Relaxed point defects in Hf5ZrN6 (C2/m)

Each is one defect in a periodic cell, named by the atoms that it adds and removes. Nearby atoms may have rearranged, and its site needn't be the most stable one. Unless it was free, the lattice is the bulk crystal's, which may come from another functional.

Pt in place of one Hf atom (Hf29N36PtZr6), relaxed in r2SCAN:
72
Lattice="0 9.6217 0 8.3328 -4.8108 -0.0039 3.697 0 -10.4764" pbc="T T T"
Hf 6.47 -1.572 -10.465
Hf 9.27 -3.145 -10.435
Hf 12.014 -1.594 -10.442
Hf 3.713 0.034 -10.436
N 10.058 4.751 -9.397
N 4.742 1.703 -9.281
N 10.127 -1.526 -9.239
N 7.415 -0.002 -9.163
N 10.17 1.623 -9.187
N 7.389 3.209 -9.188
N 4.657 4.822 -9.176
N 7.393 6.444 -9.187
N 4.602 7.975 -9.181
Hf 8.385 -1.626 -7.856
Zr 5.535 0.03 -7.88
Pt 2.773 0.83 -7.857
Hf 8.305 1.612 -7.876
Hf 5.493 3.185 -7.863
Zr 2.773 4.735 -7.857
Hf 2.773 7.889 -7.857
Zr 8.343 4.841 -7.838
Hf 5.574 6.423 -7.843
N 6.464 4.808 -6.555
N 6.489 -1.602 -6.531
N 9.222 0.011 -6.542
N 6.485 1.633 -6.531
N 9.276 3.165 -6.537
N 3.751 3.285 -6.48
N 3.709 6.434 -6.532
N 9.136 -3.108 -6.438
N 3.821 -0.06 -6.321
Hf 10.165 -4.777 -5.283
Hf 4.608 1.666 -5.284
Hf 1.864 3.217 -5.276
Hf 7.408 3.239 -5.254
Hf 7.407 0 -5.235
Hf 4.661 4.868 -5.197
Hf 1.848 6.408 -5.224
Hf 7.357 6.408 -5.182
Hf 4.641 7.986 -5.177
N 5.583 0.017 -3.952
N 2.758 1.63 -3.971
N 8.307 1.645 -3.968
N 2.805 4.813 -3.951
N 2.751 8.02 -3.953
N 8.318 -1.615 -3.948
N 5.539 3.178 -3.95
N 8.393 4.822 -3.947
N 5.534 6.482 -3.878
Hf 6.492 -1.592 -2.598
Zr 3.707 0.022 -2.609
Hf 0.924 1.63 -2.619
Hf 6.489 1.606 -2.629
Hf 3.689 3.219 -2.644
Zr 0.924 4.836 -2.619
Zr 6.474 4.833 -2.633
Hf 3.693 6.417 -2.613
Hf 0.924 8.016 -2.619
N 4.647 1.671 -1.364
N 7.423 -3.18 -1.271
N 4.643 -1.633 -1.292
N 1.788 0.011 -1.296
N 7.377 0.002 -1.291
N 1.863 3.196 -1.294
N 7.43 3.21 -1.289
N 4.598 4.828 -1.29
N 1.874 6.456 -1.274
Hf 2.824 1.597 -0.06
Hf 5.54 3.175 -0.065
Hf 5.521 0.057 -0.045
Hf 8.334 1.597 -0.018
Hf 2.774 4.811 -0.007

Pt in place of one Zr atom (Hf30N36PtZr5), relaxed in r2SCAN:
72
Lattice="0 9.6217 0 8.3328 -4.8108 -0.0039 3.697 0 -10.4764" pbc="T T T"
Hf 11.969 -1.618 -10.464
Hf 12.009 1.598 -10.455
Hf 12.023 4.81 -10.476
Hf 9.268 -0.013 -10.426
N 4.755 4.707 -9.379
N 10.048 1.687 -9.258
N 10.119 -1.687 -9.217
N 7.423 0.005 -9.182
N 4.602 1.633 -9.174
N 7.373 3.163 -9.183
N 10.227 4.797 -9.163
N 7.396 6.454 -9.192
N 4.619 8.004 -9.189
Hf 11.095 -3.164 -7.857
Hf 8.397 -1.557 -7.859
Hf 8.36 1.569 -7.854
Hf 11.093 3.178 -7.867
Zr 8.315 4.796 -7.876
Pt 3.446 5.214 -7.876
Hf 5.678 6.484 -7.856
Zr 5.549 -0.002 -7.839
Hf 5.522 3.222 -7.843
N 9.266 -3.191 -6.534
N 6.502 -1.633 -6.518
N 3.652 -0.007 -6.549
N 9.154 -0.014 -6.5
N 6.481 1.651 -6.539
N 3.709 3.052 -6.46
N 9.272 3.176 -6.537
N 6.455 4.818 -6.527
N 3.675 6.57 -6.338
Hf 10.179 -1.576 -5.27
Hf 10.133 1.554 -5.255
Hf 4.601 4.788 -5.286
Hf 4.634 -1.546 -5.179
Hf 7.348 -0.005 -5.209
Hf 4.632 1.546 -5.183
Hf 7.401 3.213 -5.248
Hf 7.403 6.404 -5.233
Hf 1.854 9.614 -5.236
N 2.741 1.633 -3.956
N 5.526 3.198 -3.97
N 2.802 4.81 -3.963
N 8.35 4.806 -3.96
N 5.531 6.425 -3.962
N 8.311 -1.636 -3.948
N 5.574 -0.017 -3.887
N 8.306 1.629 -3.938
N 2.738 7.979 -3.945
Hf 9.258 -3.228 -2.632
Hf 6.473 -1.593 -2.602
Zr 3.691 0.006 -2.604
Zr 9.249 -0.014 -2.623
Hf 6.465 1.583 -2.617
Hf 3.693 3.205 -2.649
Hf 9.25 3.223 -2.619
Zr 6.475 4.805 -2.601
Hf 3.697 6.4 -2.639
N 4.573 4.794 -1.359
N 7.422 -3.179 -1.296
N 4.646 -1.63 -1.283
N 1.812 -0.003 -1.277
N 7.375 0.005 -1.272
N 4.642 1.627 -1.276
N 1.853 3.171 -1.296
N 7.428 3.152 -1.277
N 1.845 6.436 -1.29
Hf 5.538 3.259 -0.052
Hf 2.825 4.81 -0.053
Hf 2.78 -1.596 -0.008
Hf 2.773 1.6 -0.003
Hf 5.526 6.353 -0.035

Pt in place of one N atom (Hf30N35PtZr6), relaxed in r2SCAN:
72
Lattice="0 9.6217 0 8.3328 -4.8108 -0.0039 3.697 0 -10.4764" pbc="T T T"
Hf 6.462 -1.573 -10.475
Hf 6.466 4.792 -10.476
N 10.123 -1.608 -9.198
N 7.466 -0.01 -9.185
Pt 4.624 1.602 -9.156
N 10.163 1.631 -9.19
N 7.432 3.193 -9.197
N 10.169 4.787 -9.192
N 4.657 4.86 -9.183
N 7.384 6.443 -9.196
N 4.603 7.953 -9.192
Hf 8.33 -1.599 -7.853
Hf 8.305 1.603 -7.857
Zr 2.785 4.791 -7.857
Hf 2.783 8.044 -7.86
Zr 8.325 4.812 -7.849
Hf 5.546 6.414 -7.847
Hf 10.917 -3.204 -7.748
Zr 5.635 -0.15 -7.736
Hf 5.638 3.372 -7.743
N 9.212 -3.182 -6.451
N 6.523 -1.681 -6.466
N 3.651 -0.018 -6.499
N 9.229 0.01 -6.537
N 6.517 1.635 -6.503
N 3.699 3.206 -6.482
N 9.275 3.174 -6.533
N 6.477 4.865 -6.462
N 3.706 6.44 -6.53
Hf 4.627 1.591 -5.281
Hf 10.183 1.593 -5.255
Hf 4.617 -1.6 -5.224
Hf 7.413 0.005 -5.227
Hf 1.842 3.233 -5.215
Hf 7.413 3.215 -5.223
Hf 4.62 4.821 -5.22
Hf 7.402 6.405 -5.206
Hf 1.847 9.61 -5.213
N 5.578 0.002 -3.962
N 2.758 1.634 -3.954
N 8.328 1.628 -3.964
N 5.53 3.176 -3.971
N 8.322 -1.634 -3.931
N 2.806 4.819 -3.942
N 8.369 4.813 -3.931
N 5.524 6.442 -3.932
N 2.759 7.982 -3.947
Hf 6.47 -1.602 -2.637
Zr 3.707 -0.007 -2.639
Hf 0.927 1.596 -2.581
Hf 6.479 1.602 -2.649
Hf 3.71 3.217 -2.643
Hf 9.261 3.197 -2.644
Zr 0.929 4.819 -2.633
Zr 6.472 4.807 -2.629
Hf 3.699 6.413 -2.611
N 7.343 0.044 -1.356
N 4.703 1.631 -1.357
N 7.399 3.12 -1.35
N 7.394 -3.17 -1.33
N 4.641 -1.641 -1.293
N 1.833 -0.03 -1.337
N 1.885 3.203 -1.332
N 4.588 4.822 -1.295
N 1.877 6.444 -1.288
Hf 8.259 -1.457 -0.124
Hf 2.946 1.595 -0.133
Hf 8.244 4.669 -0.139
Hf 5.579 -3.221 -0.004
Hf 5.554 -0.009 -0.01
Hf 5.555 3.222 -0.016
Hf 0.011 6.397 -0.013
